Relaxed structures from a DFT study of these cases:
- an O vacancy near the interface of amorphous Al2O3 on amorphous InGaZn4O7
- an O vacancy with 2 N in place of 2 O beside it near the interface of amorphous Al2O3 on amorphous InGaZn4O7

They can include metastable forms and reference structures, such as a clean host or a free molecule. Learned potentials proposed many of the starting structures, and made any amorphous part.

A periodic cell (Al52Ga11In11N2O152Zn44, charge +3, net moment 1 μB), relaxed in r2SCAN:
272
Lattice="11 0 0 0 11 0 0 0 25.5228" pbc="T T T"
Al 3.648 1.362 0.044
Zn 3.587 4.407 0.081
Zn 0.582 1.343 0.23
O 5.548 3.93 0.176
O 8.56 7.727 0.179
Al 10.696 4.578 0.373
Zn 2.244 6.988 0.407
Zn 5.099 8.652 0.399
Ga 6.663 0.496 0.537
Zn 10.511 7.895 0.474
O 7.007 9.722 0.605
In 7.553 5.797 0.676
O 3.218 8.85 0.802
Zn 8.631 2.323 1.444
O 6.018 7.192 1.431
O 2.994 5.607 1.455
O 3.954 1.899 1.704
O 10.437 1.571 1.841
O 6.878 1.374 2.14
O 7.764 3.988 2.088
O 0.883 7.603 2.103
In 7.742 8.434 2.14
O 10.855 4.473 2.167
In 5.714 3.197 2.276
Zn 4.47 6.525 2.383
Zn 1.357 5.699 2.594
O 8.717 6.605 2.588
Zn 2.376 8.896 2.632
Zn 10.691 10.892 2.757
Ga 3.059 0.967 3.039
O 9.542 9.355 2.962
O 1.671 10.692 3.012
Zn 0.34 2.778 3.187
O 4.9 4.883 3.319
Zn 10.488 7.674 3.523
O 3.803 7.907 3.627
In 8.955 4.821 3.652
O 6.956 9.573 3.675
Zn 6.316 0.599 3.837
O 2.162 2.419 3.844
O 4.399 10.977 3.808
O 5.44 2.498 4.408
Zn 5.246 8.979 4.439
O 1.963 5.464 4.456
In 3.456 3.856 4.631
Ga 8.665 10.014 4.607
O 10.207 3.371 4.736
O 10.304 0.17 4.781
Zn 5.759 5.786 4.82
O 0.964 8.406 4.84
Zn 1.103 10.364 5.046
O 9.966 6.334 5.06
Zn 2.632 7.291 5.084
O 7.675 0.443 5.34
O 7.573 5.025 5.287
O 6.378 7.408 5.578
Zn 4.31 0.592 5.669
In 0.387 4.853 5.752
O 8.944 8.67 5.846
Zn 9.419 1.587 5.861
Ga 8.156 6.883 5.913
O 4.657 4.688 6.077
O 2.442 0.254 6.158
In 6.446 3.272 6.158
O 4.995 9.783 6.212
In 10.804 8.009 6.579
O 1.821 3.596 6.683
O 3.307 7.694 6.841
Zn 1.481 1.691 6.86
Zn 6.633 10.789 6.861
O 5.412 1.471 7.07
O 8.18 2.448 7.127
Zn 5.374 8.146 7.219
Zn 2.909 9.61 7.339
O 0.588 6.195 7.436
O 10.722 1.482 7.564
O 0.902 9.373 7.625
O 8.705 6.874 7.751
Zn 4.672 5.153 7.94
O 6.226 4.036 8.222
Zn 2.33 6.867 8.242
O 6.728 9.597 8.373
Zn 4.196 1.198 8.549
Zn 9.685 2.852 8.457
Ga 1.956 3.839 8.528
O 5.601 6.77 8.553
Zn 0.113 10.838 8.552
Zn 6.915 2.286 8.701
Zn 7.291 5.64 8.745
Zn 10.26 5.752 8.889
O 3.822 10.323 8.947
O 2.59 2.166 8.976
O 3.114 5.132 9.104
In 8.28 8.476 9.148
O 8.809 4.479 9.213
O 0.406 4.026 9.468
O 9.525 10.105 9.579
O 5.654 1.395 9.946
O 2.463 7.634 9.966
Zn 5.641 10.217 9.983
O 8.55 2.036 10.055
O 10.424 7.08 10.3
O 1.119 10.972 10.252
Zn 5.55 7.308 10.4
O 7.538 7.028 10.463
Ga 8.5 0.309 10.64
In 2.817 9.63 10.7
Ga 8.395 3.748 10.885
In 2.073 1.708 10.962
Zn 3.499 5.229 11.045
Ga 1.065 7.243 11.04
O 4.746 8.877 11.223
Zn 10.726 9.898 11.239
O 7.196 10.208 11.179
Ga 5.401 2.464 11.393
O 6.645 3.847 11.402
Zn 0.369 4.393 11.401
O 3.742 3.324 11.672
O 9.54 4.859 11.822
Zn 8.985 6.88 11.791
O 3.341 0.37 11.916
O 4.928 6.148 11.962
O 1.13 8.812 11.998
O 9.609 0.25 12.13
O 1.675 5.761 12.134
O 0.61 2.603 12.168
Zn 6.442 5.272 12.755
O 9.359 8.537 12.759
Zn 4.742 7.905 12.92
Zn 7.73 9.583 12.928
Ga 10.088 1.749 12.981
O 5.603 1.575 13.095
O 8.539 2.754 13.216
Al 4.017 0.703 13.486
Zn 4.066 3.664 13.677
O 7.984 6.074 13.693
Zn 0.026 8.75 13.659
Zn 9.297 4.637 13.757
O 3.019 7.731 13.782
Al 1.978 6.314 13.864
O 6.334 8.356 14.022
Ga 6.986 2.327 14.154
Zn 1.37 2.688 14.161
O 3.15 2.016 14.257
O 6.05 3.992 14.317
O 4.136 10.157 14.42
O 10.963 1.4 14.509
O 0.002 4.199 14.468
O 7.118 10.7 14.466
O 0.499 6.996 14.576
O 1.241 9.86 14.735
N 3.155 5.116 14.793
Al 7.441 7.258 14.914
Al 2.779 9.038 14.921
Al 5.729 9.794 15.184
Al 0.263 0.065 15.555
N 4.047 5.678 15.749
Al 8.069 0.155 15.835
O 7.746 1.858 15.845
O 9.652 10.411 15.766
O 8.842 7.877 15.924
Al 5.919 4.68 16.014
Al 10.507 7.157 15.994
O 6.527 6.364 16.102
Al 10.932 4.023 16.192
O 1.567 3.185 16.315
Al 3.164 3.974 16.398
O 4.764 3.228 16.452
O 2.863 8.291 16.522
O 5.431 0.19 16.554
O 5.935 8.761 16.613
O 10.196 5.605 16.725
O 7.473 4.213 16.907
O 0.754 0.535 17.103
O 0.045 8.407 17.116
Al 9.352 9.266 17.126
O 9.887 3.139 17.232
Al 4.986 1.696 17.32
Al 3.415 6.591 17.411
O 7.795 10.386 17.41
Al 8.064 2.603 17.479
Al 1.583 1.904 17.613
Al 8.669 5.288 17.653
Al 6.332 7.361 17.706
O 3.292 1.484 17.938
O 2.9 4.831 17.887
Al 1.678 8.669 17.851
Al 6.052 10.078 17.894
O 6.369 2.303 18.317
O 4.951 6.436 18.343
O 7.757 6.567 18.465
O 2.29 7.216 18.614
O 2.167 10.035 18.836
O 8.961 1.766 18.888
O 9.575 9.577 18.86
O 1.117 2.935 18.952
Al 10.25 3.087 19.141
O 5.954 8.717 19.052
O 5.135 0.113 19.232
O 9.118 4.522 19.218
Al 3.347 0.269 19.261
Al 9.202 0.179 19.54
Al 2.506 4.23 19.54
Al 5.808 3.12 19.767
O 3.989 3.15 20.047
O 6.454 4.73 20.064
O 1.089 5.295 20.085
Al 5.16 5.935 20.06
Al 10.02 8.507 20.144
Al 8.123 5.649 20.209
O 0.737 8.403 20.205
O 10.803 0.324 20.409
Al 2.001 6.967 20.357
O 9.227 7.051 20.465
Al 1.246 10.118 20.521
O 3.528 5.596 20.589
Al 5.06 8.633 20.59
O 7.815 10.884 20.609
Al 6.134 0.349 20.815
O 2.546 0.369 20.829
O 10.533 3.025 20.973
O 3.317 8.346 20.97
O 5.899 2.055 21.154
O 5.859 7.133 21.172
Al 0.566 4.37 21.464
O 5.338 10.005 21.634
O 9.562 9.236 21.697
Al 10.789 1.477 21.803
Al 4.244 2.643 21.845
O 2.216 3.759 22.021
O 8.391 5.553 22.056
O 1.842 6.637 22.152
Al 9.023 7.292 22.231
Al 8.405 10.482 22.32
O 1.013 10.047 22.424
Al 3.293 5.348 22.524
Al 2.408 0.314 22.64
O 9.259 1.138 22.593
O 3.999 1.165 22.798
O 4.73 4.109 22.778
Al 2.984 8.084 22.767
O 1.133 1.629 22.983
O 10.795 4.803 22.998
O 7.628 7.984 22.989
O 6.863 0.315 23.052
O 4.223 6.837 23.14
Al 5.984 7.226 23.099
O 10.449 7.487 23.281
O 7.551 3.382 23.402
Al 8.959 4.577 23.379
Al 10.638 9.305 23.426
Al 5.111 10.573 23.404
O 3.31 9.842 23.503
Al 7.904 1.672 23.602
Al 0.835 6.359 23.689
Al 1.689 3.283 23.811
Al 6.04 4.231 23.995
O 8.987 9.937 23.961
O 2.293 5.091 24.088
O 5.765 8.865 24.108
O 6.56 5.889 24.193
O 1.959 7.865 24.242
Al 7.705 8.881 24.59
O 3.086 2.764 24.756
Al 2.14 9.572 25.032
O 5.071 0.412 25.108
O 0.44 3.171 25.137
O 0.319 9.525 25.133
O 9.082 4.713 25.157
O 8.032 1.485 25.318
O 0.353 6.146 25.448
O 2.198 0.337 25.477

A periodic cell (Al52Ga11In11N2O152Zn44, charge +2, net moment 2 μB), relaxed in r2SCAN:
272
Lattice="11 0 0 0 11 0 0 0 25.5228" pbc="T T T"
O 2.171 0.333 0.011
Al 3.618 1.358 0.059
Zn 3.539 4.387 0.053
Zn 0.554 1.349 0.22
O 5.502 3.907 0.177
O 8.548 7.751 0.175
Al 10.673 4.58 0.35
Zn 2.231 6.991 0.407
Zn 10.502 7.916 0.435
Zn 5.083 8.649 0.399
Ga 6.633 0.499 0.518
O 6.981 9.725 0.593
In 7.551 5.816 0.678
O 3.2 8.858 0.796
Zn 8.614 2.309 1.416
O 2.987 5.602 1.442
O 6.014 7.198 1.434
O 3.944 1.893 1.714
O 10.421 1.565 1.848
O 6.868 1.372 2.122
O 7.76 3.986 2.077
O 10.851 4.474 2.146
O 0.88 7.61 2.086
In 7.746 8.458 2.137
In 5.704 3.2 2.278
Zn 4.462 6.52 2.379
Zn 1.352 5.699 2.586
O 8.709 6.612 2.579
Zn 2.368 8.905 2.639
Zn 10.72 10.909 2.821
O 9.546 9.371 2.983
Ga 3.061 0.961 3.067
O 1.682 10.689 3.066
Zn 0.344 2.784 3.174
O 4.893 4.887 3.329
Zn 10.49 7.68 3.514
In 8.957 4.822 3.642
O 3.815 7.918 3.619
O 6.967 9.581 3.688
Zn 6.342 0.612 3.844
O 2.166 2.429 3.848
O 4.424 10.984 3.82
O 5.471 2.507 4.412
O 1.972 5.468 4.448
Zn 5.253 8.988 4.456
Ga 8.673 10.011 4.635
O 10.227 3.382 4.729
In 3.462 3.856 4.656
O 10.319 0.167 4.826
Zn 5.765 5.778 4.829
O 0.964 8.389 4.824
O 9.966 6.332 5.054
Zn 2.64 7.302 5.073
Zn 1.097 10.337 5.186
O 7.581 5.016 5.281
O 7.693 0.452 5.362
O 6.389 7.398 5.588
Zn 4.358 0.598 5.682
In 0.401 4.853 5.748
Zn 9.444 1.583 5.914
Ga 8.163 6.864 5.932
O 8.944 8.663 5.877
O 4.671 4.684 6.099
O 2.504 0.29 6.182
In 6.476 3.268 6.185
O 5.049 9.788 6.239
In 10.819 8.001 6.577
O 1.863 3.601 6.679
Zn 1.482 1.699 6.84
O 3.319 7.735 6.82
Zn 6.668 10.801 6.906
O 5.451 1.483 7.072
O 8.235 2.494 7.153
Zn 5.402 8.145 7.234
O 0.614 6.205 7.42
Zn 2.937 9.633 7.407
O 0.875 9.524 7.456
O 10.758 1.504 7.604
O 8.719 6.84 7.765
Zn 4.705 5.148 7.967
O 6.261 4.047 8.239
Zn 2.394 6.827 8.205
O 6.803 9.612 8.418
Zn 9.721 2.876 8.536
Ga 1.996 3.835 8.529
Zn 4.246 1.229 8.561
O 5.598 6.779 8.574
Zn 0.148 10.862 8.623
Zn 7.01 2.337 8.774
Zn 7.307 5.625 8.876
Zn 10.223 5.736 8.851
O 3.888 10.359 8.991
O 2.664 2.209 9.055
O 3.135 5.143 9.139
In 8.387 8.501 9.154
O 0.396 4.038 9.379
O 8.812 4.468 9.391
O 9.609 10.123 9.681
O 2.421 7.832 9.801
O 5.7 1.401 9.949
Zn 5.745 10.245 10.033
O 8.592 2.018 10.081
O 10.426 7.149 10.187
O 1.214 0.007 10.296
Zn 5.548 7.337 10.413
O 7.541 7.086 10.451
Ga 8.608 0.333 10.789
In 2.889 9.691 10.767
Ga 1.09 7.318 10.898
In 2.163 1.741 11.049
Ga 8.459 3.669 11.111
Zn 3.561 5.121 11.111
Zn 0.347 4.453 11.292
O 4.782 8.905 11.284
O 7.26 10.258 11.286
Ga 5.474 2.462 11.403
O 6.645 3.901 11.38
Zn 10.844 9.966 11.371
Zn 9.018 6.931 11.71
O 3.804 3.243 11.786
O 9.59 4.981 11.908
O 1.721 5.803 11.893
O 4.957 6.156 11.966
O 1.208 8.767 12.03
O 9.785 0.325 12.22
O 3.307 0.406 12.153
O 0.699 2.737 12.158
O 9.403 8.539 12.725
Zn 6.491 5.291 12.773
O 8.547 2.62 12.871
O 5.756 1.498 13.019
Zn 4.777 7.89 12.973
Zn 7.756 9.533 13.012
Ga 10.235 1.881 13.091
Al 4.248 0.601 13.611
Al 2.025 6.115 13.68
Zn 0.043 8.549 13.678
O 7.915 6.138 13.793
Zn 4.283 3.45 13.914
Zn 9.563 5.21 13.87
O 3.064 7.523 13.898
Ga 7.168 2.263 14.036
Zn 1.429 2.973 14.132
O 6.348 8.342 14.09
O 6.221 3.909 14.324
N 2.673 4.491 14.295
O 0.375 6.644 14.305
O 0.386 1.276 14.373
O 4.249 9.97 14.366
O 10.514 3.74 14.495
O 7.205 10.663 14.571
O 1.257 9.623 14.788
O 3.921 1.731 14.926
Al 2.875 8.938 14.937
Al 7.376 7.254 15.082
Al 5.811 9.757 15.268
Al 0.351 10.966 15.509
O 7.891 1.873 15.724
O 9.691 10.293 15.842
Al 8.139 0.148 15.963
Al 6.175 4.581 16.027
O 6.211 6.339 16.1
Al 0.434 6.676 16.097
O 8.823 7.586 16.089
Al 10.758 3.733 16.203
N 2.25 6.071 16.151
O 1.468 3.175 16.347
Al 2.912 4.244 16.291
O 4.63 3.72 16.352
O 5.357 0.109 16.548
O 3.149 8.473 16.61
Al 4.697 1.792 16.709
O 10.39 5.414 16.739
O 6.431 8.857 16.674
O 7.717 4.256 16.835
O 0.324 8.203 17.006
Al 9.658 8.873 16.956
O 0.822 0.457 17.058
O 9.895 2.797 17.325
Al 7.998 2.535 17.483
Al 1.54 1.894 17.615
Al 8.785 5.454 17.613
O 7.756 0.014 17.707
Al 3.335 6.477 17.666
O 3.283 1.548 17.831
Al 6.294 7.425 17.775
Al 1.873 8.779 17.824
O 6.154 2.417 17.945
O 2.939 4.734 18.029
Al 6.08 10.267 17.987
O 4.921 6.469 18.417
O 7.687 6.547 18.471
O 9.484 9.446 18.636
O 2.276 7.314 18.697
O 2.231 10.119 18.853
O 1.08 2.877 19.011
O 5.828 8.788 19.013
O 8.691 1.937 19.127
O 9.215 4.619 19.149
Al 8.929 0.164 19.236
Al 3.381 0.433 19.25
Al 10.162 3.051 19.187
O 5.137 0.19 19.33
Al 5.739 3.019 19.559
Al 2.454 4.139 19.658
O 6.424 4.64 19.978
O 3.948 3.036 20.073
O 1.051 5.334 20.088
Al 5.155 5.86 20.096
Al 9.948 8.558 20.072
O 10.656 0.303 20.24
Al 8.107 5.623 20.152
O 0.671 8.474 20.182
Al 1.891 7.021 20.395
O 9.2 7.066 20.419
Al 1.173 10.204 20.431
O 7.759 10.758 20.542
O 3.527 5.528 20.63
Al 4.986 8.617 20.572
O 2.457 0.472 20.785
Al 6.128 0.328 20.898
O 10.471 3.041 21
O 3.263 8.328 20.995
O 5.984 2.078 21.055
O 5.83 7.119 21.15
Al 0.47 4.415 21.454
Al 10.742 1.431 21.704
O 9.52 9.211 21.667
O 5.293 9.95 21.654
Al 4.393 2.603 21.808
O 2.107 3.813 21.983
O 8.355 5.552 22.004
O 1.799 6.652 22.167
Al 9.002 7.309 22.181
Al 8.391 10.483 22.238
O 0.925 10.136 22.354
O 9.226 1.117 22.537
Al 3.25 5.323 22.507
Al 2.369 0.35 22.576
O 4.02 1.14 22.728
O 4.708 4.074 22.786
Al 2.963 8.069 22.777
O 6.814 0.341 22.948
O 1.087 1.641 22.94
O 10.728 4.855 22.999
O 7.605 7.949 22.991
O 4.198 6.814 23.143
Al 5.959 7.211 23.082
O 10.418 7.51 23.269
O 7.523 3.381 23.398
Al 8.903 4.604 23.36
Al 10.598 9.333 23.375
Al 5.058 10.556 23.387
O 3.238 9.864 23.49
Al 7.888 1.665 23.552
Al 0.791 6.367 23.686
Al 1.649 3.264 23.761
O 8.931 9.951 23.91
Al 6.013 4.218 24.008
O 2.261 5.073 24.08
O 5.734 8.863 24.101
O 6.54 5.875 24.194
O 1.934 7.87 24.251
Al 7.68 8.88 24.564
O 3.042 2.73 24.727
Al 2.109 9.587 25.028
O 5.041 0.418 25.084
O 0.404 3.169 25.108
O 9.051 4.724 25.146
O 0.285 9.551 25.084
O 8 1.473 25.276
O 0.327 6.154 25.444

A periodic cell (Al52Ga11In11N2O152Zn44), relaxed in r2SCAN:
272
Lattice="11 0 0 0 11 0 0 0 25.5228" pbc="T T T"
Al 3.61 1.346 0.049
Zn 3.527 4.385 0.048
Zn 0.549 1.346 0.211
O 5.492 3.904 0.181
O 8.539 7.738 0.164
Al 10.662 4.575 0.347
Zn 2.208 6.993 0.419
Zn 5.071 8.633 0.391
Ga 6.625 0.486 0.526
Zn 10.489 7.906 0.45
O 6.977 9.713 0.58
In 7.54 5.803 0.682
O 3.19 8.853 0.793
Zn 8.605 2.283 1.434
O 2.974 5.598 1.436
O 5.993 7.189 1.43
O 3.945 1.865 1.706
O 10.419 1.55 1.838
O 6.862 1.353 2.127
O 7.753 3.967 2.072
O 10.846 4.465 2.139
O 0.876 7.599 2.095
In 7.743 8.447 2.122
In 5.692 3.19 2.285
Zn 4.445 6.511 2.391
Zn 1.348 5.686 2.596
O 8.67 6.586 2.555
Zn 2.368 8.908 2.648
Zn 10.748 10.888 2.814
O 9.55 9.358 2.942
O 1.689 10.687 3.031
Ga 3.06 0.955 3.078
Zn 0.338 2.766 3.168
O 4.853 4.872 3.33
Zn 10.495 7.69 3.541
In 8.949 4.809 3.636
O 3.807 7.918 3.623
O 6.966 9.595 3.649
O 2.166 2.437 3.817
Zn 6.314 0.637 3.88
O 4.41 10.99 3.856
O 5.517 2.525 4.385
Zn 5.291 8.944 4.449
O 1.968 5.477 4.452
Ga 8.661 10.02 4.595
O 10.211 3.359 4.709
In 3.43 3.841 4.703
O 10.304 0.159 4.794
Zn 5.749 5.729 4.827
O 0.929 8.379 4.853
O 9.966 6.296 5.021
Zn 2.616 7.326 5.083
O 7.578 5.005 5.277
Zn 1.014 10.316 5.306
O 7.707 0.457 5.352
O 6.355 7.366 5.554
In 0.393 4.823 5.739
Zn 4.314 0.465 5.752
O 8.925 8.628 5.779
Zn 9.467 1.585 5.911
Ga 8.129 6.853 5.908
O 4.675 4.653 6.117
O 2.471 0.218 6.243
In 6.478 3.234 6.19
O 5.178 9.757 6.214
O 1.875 3.593 6.633
In 10.749 7.939 6.6
O 3.289 7.793 6.825
Zn 6.723 10.801 6.927
O 5.447 1.458 7.033
Zn 1.574 1.668 7.035
O 8.25 2.488 7.153
Zn 5.368 8.144 7.237
O 0.614 6.171 7.405
O 0.73 9.547 7.417
O 10.751 1.498 7.581
Zn 2.773 9.594 7.568
O 8.758 6.874 7.723
Zn 4.723 5.111 8.004
O 6.29 4.035 8.235
Zn 2.413 6.795 8.195
Ga 2.017 3.879 8.497
O 5.618 6.773 8.548
O 6.863 9.629 8.451
Zn 4.291 1.237 8.569
Zn 9.763 2.879 8.553
Zn 0.07 10.875 8.648
Zn 7.075 2.344 8.789
O 2.607 2.161 8.866
Zn 7.324 5.626 8.883
Zn 10.251 5.729 8.884
O 3.885 10.376 8.991
O 3.137 5.179 9.108
In 8.439 8.496 9.196
O 0.408 4.021 9.349
O 8.825 4.476 9.384
O 2.294 7.981 9.664
O 9.588 10.158 9.743
O 5.757 1.394 9.921
Zn 5.772 10.229 10.047
O 8.633 2.034 10.1
O 10.392 7.215 10.14
O 1.207 0.035 10.262
O 7.545 7.075 10.443
Zn 5.546 7.284 10.41
In 2.889 9.714 10.792
Ga 8.596 0.366 10.86
Ga 1.089 7.339 10.867
In 2.161 1.776 10.96
Ga 8.482 3.69 11.133
O 4.781 8.882 11.231
Ga 5.463 2.524 11.332
Zn 0.401 4.482 11.311
Zn 3.474 5.13 11.344
O 3.751 3.203 11.409
O 6.661 3.942 11.355
Zn 10.862 10.029 11.425
O 7.243 10.296 11.354
Zn 9.018 6.932 11.718
O 1.695 5.845 11.797
O 9.614 5.004 11.903
O 4.998 6.162 11.986
O 1.214 8.798 11.993
O 3.296 0.443 12.119
O 0.651 2.714 12.071
O 9.773 0.339 12.288
O 9.435 8.525 12.737
O 8.524 2.605 12.843
Zn 6.535 5.298 12.803
O 5.719 1.609 12.986
Zn 4.806 7.923 12.965
Ga 10.237 1.942 13.116
Zn 7.803 9.535 13.05
Al 4.259 0.644 13.565
Zn 0.113 8.468 13.663
O 7.973 6.155 13.807
Zn 9.739 5.371 13.874
O 3.097 7.634 13.855
Ga 7.179 2.265 14.04
Zn 1.485 2.974 14.039
Zn 4.367 3.436 14.054
O 6.384 8.357 14.093
N 2.759 4.38 14.189
Al 2.228 6.136 14.201
O 4.304 10.011 14.262
O 0.414 1.31 14.361
O 10.488 3.73 14.449
O 6.291 3.926 14.351
O 0.398 6.62 14.387
O 7.199 10.697 14.568
O 1.236 9.668 14.714
Al 2.885 9.057 14.891
O 3.96 1.678 14.953
Al 7.394 7.257 15.087
Al 5.792 9.781 15.26
Al 0.349 10.988 15.483
O 7.896 1.877 15.74
O 9.686 10.304 15.848
Al 8.125 0.148 15.982
Al 6.167 4.59 16.049
N 2.324 6.136 16.129
O 6.22 6.347 16.096
Al 10.749 3.743 16.159
Al 2.841 4.327 16.206
Al 0.57 6.647 16.214
O 8.788 7.594 16.161
O 1.443 3.195 16.336
O 4.616 3.732 16.329
O 5.386 0.132 16.546
O 3.2 8.885 16.569
Al 4.677 1.796 16.701
O 10.387 5.426 16.737
O 6.387 8.862 16.67
O 7.708 4.275 16.857
O 0.816 0.477 17.038
O 0.358 8.227 17.024
Al 9.695 8.877 16.954
O 9.888 2.825 17.31
Al 8.001 2.564 17.48
Al 1.543 1.919 17.585
Al 8.783 5.494 17.596
Al 3.245 6.307 17.72
O 7.746 10.983 17.726
O 3.276 1.541 17.838
Al 6.249 7.41 17.751
Al 1.955 8.844 17.761
O 6.155 2.424 17.957
Al 6.053 10.244 17.967
O 2.969 4.598 18.074
O 4.886 6.44 18.404
O 7.643 6.536 18.49
O 9.508 9.45 18.644
O 2.328 7.376 18.686
O 2.179 10.137 18.897
O 1.063 2.838 19.029
O 5.815 8.772 19.015
O 8.707 1.929 19.113
O 9.211 4.631 19.14
Al 8.924 0.154 19.224
Al 10.164 3.06 19.163
O 5.114 0.172 19.328
Al 3.352 0.439 19.258
Al 5.723 3.003 19.567
Al 2.456 4.082 19.672
O 6.41 4.62 19.997
O 3.94 2.976 20.12
O 1.061 5.34 20.071
Al 8.09 5.622 20.134
Al 5.149 5.85 20.075
Al 9.954 8.553 20.074
O 0.668 8.457 20.244
O 10.649 0.294 20.273
Al 1.891 7.039 20.375
O 9.193 7.064 20.413
Al 1.165 10.198 20.45
O 7.762 10.757 20.547
O 3.538 5.498 20.642
Al 4.979 8.606 20.566
O 2.458 0.464 20.821
Al 6.12 0.303 20.863
O 10.45 3.058 20.997
O 3.267 8.32 21.009
O 5.999 2.05 21.064
O 5.82 7.106 21.15
Al 0.455 4.434 21.436
Al 10.73 1.449 21.698
O 9.51 9.202 21.673
O 5.302 9.938 21.654
Al 4.416 2.567 21.83
O 2.08 3.815 21.977
O 8.344 5.549 21.997
O 1.8 6.641 22.16
Al 8.997 7.305 22.172
Al 8.393 10.486 22.24
O 0.925 10.122 22.39
O 9.222 1.123 22.547
Al 3.241 5.309 22.494
Al 2.359 0.34 22.599
O 4.02 1.122 22.764
O 4.698 4.047 22.803
Al 2.962 8.051 22.778
O 1.073 1.641 22.941
O 6.817 0.322 22.975
O 10.718 4.859 22.992
O 7.599 7.937 22.988
Al 5.954 7.196 23.071
O 4.194 6.794 23.15
O 10.41 7.499 23.267
O 7.515 3.374 23.402
Al 8.894 4.603 23.352
Al 10.592 9.319 23.381
Al 5.061 10.541 23.386
O 3.245 9.839 23.493
Al 7.88 1.658 23.56
Al 0.787 6.361 23.68
Al 1.636 3.262 23.751
O 8.931 9.943 23.913
Al 6.006 4.21 24.014
O 2.252 5.064 24.075
O 5.728 8.845 24.097
O 6.536 5.865 24.191
O 1.928 7.854 24.25
Al 7.673 8.871 24.555
O 3.023 2.726 24.735
Al 2.102 9.572 25.018
O 5.035 0.398 25.092
O 0.39 3.166 25.1
O 9.043 4.722 25.139
O 0.278 9.528 25.096
O 7.99 1.467 25.284
O 0.318 6.148 25.441
O 2.159 0.327 25.487
